Relaxed structures: Im-3m Na(111) on R-3m CaGa2As2(10-14)

5 cells of Na(111) on 4 of CaGa2As2(10-14), with [1-21] along [3-2-1-1]; the film is strained by +3.3% and −3.6% in the plane and +0.4% along its normal. The learned potential PET-MAD placed the film on the substrate, for up to three pairs of terminations. DFT then relaxed up to 6 Å on each side of the interface, with the rest of the substrate held and the rest of the film rigid, and the same atoms of each slab alone.

The interface (As64Ca32Ga64Na50), relaxed in r2SCAN+rVV10:
210
Lattice="3.9761 9.4823 0 -11.9283 9.4823 0 0 0 48" pbc="T T F"
Ga -1.989 3.596 7.127
As -3.977 5.048 7.109
As -0.001 5.048 7.109
Ga -9.941 13.078 7.127
Ga -5.965 13.078 7.127
Ga -1.989 13.078 7.127
As -7.953 14.53 7.109
As -3.977 14.53 7.109
As -7.954 9.4 7.227
As -3.978 9.4 7.227
As -0.002 9.4 7.227
As -7.954 18.883 7.227
Ca -5.968 7.285 7.267
Ca -1.991 7.285 7.267
Ca 1.985 7.285 7.267
Ca -5.968 16.767 7.267
Ga -9.941 10.726 7.794
Ga -5.965 10.726 7.794
Ga -1.989 10.726 7.794
Ga 1.987 10.726 7.794
Ga -3.973 5.274 9.685
Ga 0.003 5.274 9.685
Ga -7.949 14.756 9.685
Ga -3.973 14.756 9.685
As -5.962 6.713 10.181
As -1.986 6.713 10.181
As 1.99 6.713 10.181
Ca -7.952 8.961 10.219
Ca -3.976 8.961 10.219
Ca 0 8.961 10.219
As -5.962 16.195 10.181
Ca -7.952 18.443 10.219
As -1.987 1.693 10.33
As -9.939 11.176 10.33
As -5.963 11.176 10.33
As -1.987 11.176 10.33
Ga 0.001 3.135 10.842
Ga -7.951 12.618 10.842
Ga -3.975 12.618 10.842
Ga 0.001 12.618 10.842
Ga -5.964 6.947 12.673
Ga -1.988 6.947 12.673
Ga 1.988 6.947 12.673
Ga -5.964 16.43 12.673
As -7.952 8.395 13.184
As -3.976 8.395 13.184
As 0 8.395 13.184
As -7.952 17.877 13.184
As -3.976 3.379 13.335
As 0 3.379 13.335
Ca -9.94 10.628 13.259
Ca -5.964 10.628 13.259
Ca -1.988 10.628 13.259
Ca 1.988 10.628 13.259
As -7.952 12.862 13.335
As -3.976 12.862 13.335
Ga -5.964 4.827 13.846
Ga -1.988 4.827 13.846
Ga 1.988 4.827 13.846
Ga -5.964 14.309 13.846
Ga -7.952 8.614 15.686
Ga -3.976 8.614 15.686
Ga 0 8.614 15.686
Ga -7.952 18.097 15.686
As -9.94 10.062 16.197
As -5.964 10.062 16.197
As -1.988 10.062 16.197
As 1.988 10.062 16.197
Ca 0 2.813 16.272
As -5.964 5.047 16.348
As -1.988 5.047 16.348
As 1.988 5.047 16.348
Ca -7.952 12.296 16.272
Ca -3.976 12.296 16.272
Ca 0 12.296 16.272
As -5.964 14.529 16.348
Ga -7.952 6.494 16.859
Ga -3.976 6.494 16.859
Ga 0 6.494 16.859
Ga -7.952 15.977 16.859
Ga -9.94 10.282 18.699
Ga -5.964 10.282 18.699
Ga -1.988 10.282 18.699
Ga 1.988 10.282 18.699
As 0 2.247 19.209
As -7.952 11.729 19.209
As -3.976 11.729 19.209
As 0 11.729 19.209
Ca -1.988 4.481 19.285
Ca -9.94 13.963 19.285
Ca -5.964 13.963 19.285
Ca -1.988 13.963 19.285
As -7.952 6.714 19.361
As -3.976 6.714 19.361
As 0 6.714 19.361
As -7.952 16.196 19.361
Ga -9.94 8.162 19.872
Ga -5.964 8.162 19.872
Ga -1.988 8.162 19.872
Ga 1.988 8.162 19.872
Ga 0 2.467 21.712
Ga -7.952 11.949 21.712
Ga -3.976 11.949 21.712
Ga 0 11.949 21.712
As -1.988 3.914 22.222
As -9.94 13.397 22.222
As -5.964 13.397 22.222
As -1.988 13.397 22.222
Ca -3.976 6.148 22.298
Ca 0 6.148 22.298
Ca -7.952 15.63 22.298
Ca -3.976 15.63 22.298
As -9.94 8.381 22.374
As -5.964 8.381 22.374
As -1.988 8.381 22.374
As 1.988 8.381 22.374
Ga 0 0.346 22.885
Ga -7.952 9.829 22.885
Ga -3.976 9.829 22.885
Ga 0 9.829 22.885
Ga -1.981 4.153 24.735
Ga -9.941 13.629 24.728
Ga -5.967 13.632 24.724
Ga -2.001 13.633 24.74
As -3.98 5.605 25.212
As 0.003 5.593 25.25
As -7.956 15.076 25.217
Ca -5.988 7.808 25.341
Ca -1.975 7.824 25.33
Ca 1.994 7.811 25.33
As -3.984 15.062 25.278
As 0.007 0.6 25.353
As -7.968 10.057 25.372
As -3.988 10.071 25.353
As 0.015 10.087 25.364
Ca -5.969 17.272 25.366
Ga -9.935 11.525 25.936
Ga -5.995 11.514 25.9
Ga -1.987 11.501 25.919
Ga -1.973 2.052 25.959
Ga -3.995 5.995 27.697
Ga -7.962 15.314 27.721
Ga 0.036 5.818 27.769
Ga -3.999 15.273 27.832
Ca -0.001 0.122 28.162
Ca -4.029 9.605 28.176
Ca 0.068 9.565 28.202
As -5.981 7.362 28.348
As -1.972 7.373 28.309
As 2.004 7.372 28.297
Ca -7.987 9.531 28.258
As -9.915 11.768 28.442
As -6.031 11.784 28.379
As -5.983 16.797 28.384
As -1.965 2.312 28.498
As -1.979 11.692 28.465
Ga -4.011 3.689 28.642
Ga -4.011 13.038 29.131
Ga 0.114 3.706 29.235
Ga -8.031 13.309 29.203
Na -2.175 5.165 30.167
Na -5.934 5.223 30.331
Na -8.038 16.561 30.549
Na -5.57 14.802 30.734
Na 0.724 6.337 30.796
Na -1.979 8.662 31
Na -6.613 11.554 31.134
Na -10.447 11.031 31.231
Na -5.556 8.318 31.31
Na -0.205 11.936 31.384
Na -3.568 11.857 32.258
Na 1.915 9.556 32.354
Na -8.922 13.749 32.431
Na -8.823 8.231 32.542
Na -0.745 3.556 33.094
Na -3.314 6.063 33.05
Na -6.624 5.52 33.88
Na -7.928 16.87 34.03
Na -1.464 9.365 34.079
Na -7.326 10.977 34.179
Na 0.523 6.582 34.727
Na -5.874 14.213 34.847
Na -4.934 8.67 34.924
Na -10.709 10.644 34.979
Na -0.144 12.476 35.002
Na -2.819 6.083 36.254
Na -8.386 7.979 36.254
Na 1.952 9.876 36.254
Na -3.614 11.772 36.254
Na -9.181 13.669 36.254
Na -0.66 3.537 37.503
Na -6.227 5.434 37.503
Na -1.456 9.226 37.503
Na -7.022 11.123 37.503
Na -7.817 16.812 37.503
Na 0.694 6.686 38.805
Na -4.872 8.582 38.805
Na -10.439 10.479 38.805
Na -0.101 12.375 38.805
Na -5.667 14.272 38.805
Na -2.708 6.039 39.792
Na -8.274 7.936 39.792
Na 2.063 9.832 39.792
Na -3.503 11.729 39.792
Na -9.07 13.625 39.792
Na -0.502 3.472 40.983
Na -6.069 5.368 40.983
Na -1.297 9.161 40.983
Na -6.864 11.058 40.983
Na -7.659 16.747 40.983

The strained slab of Im-3m Na(111) alone (Na50), relaxed in r2SCAN+rVV10:
50
Lattice="3.9761 9.4823 0 -11.9283 9.4823 0 0 0 24" pbc="T T F"
Na -0.939 3.671 6.709
Na -6.542 5.574 6.711
Na -1.745 9.372 6.705
Na -7.345 11.257 6.712
Na -8.093 16.945 6.703
Na 0.439 6.803 7.961
Na -5.135 8.703 7.957
Na -10.707 10.59 7.985
Na -0.355 12.503 7.961
Na -5.932 14.376 7.978
Na -2.967 6.157 8.9
Na -8.541 8.042 8.905
Na 1.793 9.941 8.905
Na -3.763 11.839 8.903
Na -9.338 13.733 8.908
Na -0.812 3.6 10.23
Na -6.374 5.498 10.225
Na -1.605 9.289 10.229
Na -7.169 11.187 10.227
Na -7.965 16.873 10.229
Na 0.564 6.739 11.509
Na -5 8.635 11.507
Na -10.567 10.528 11.516
Na -0.23 12.427 11.506
Na -5.794 14.323 11.517
Na -2.832 6.085 12.568
Na -8.399 7.981 12.568
Na 1.939 9.877 12.568
Na -3.627 11.774 12.568
Na -9.194 13.67 12.568
Na -0.673 3.539 13.817
Na -6.24 5.435 13.817
Na -1.468 9.228 13.817
Na -7.035 11.124 13.817
Na -7.83 16.814 13.817
Na 0.681 6.687 15.119
Na -4.885 8.584 15.119
Na -10.452 10.48 15.119
Na -0.114 12.377 15.119
Na -5.68 14.273 15.119
Na -2.721 6.041 16.106
Na -8.287 7.938 16.106
Na 2.05 9.834 16.106
Na -3.516 11.73 16.106
Na -9.083 13.627 16.106
Na -0.515 3.474 17.297
Na -6.082 5.37 17.297
Na -1.31 9.163 17.297
Na -6.877 11.059 17.297
Na -7.672 16.749 17.297
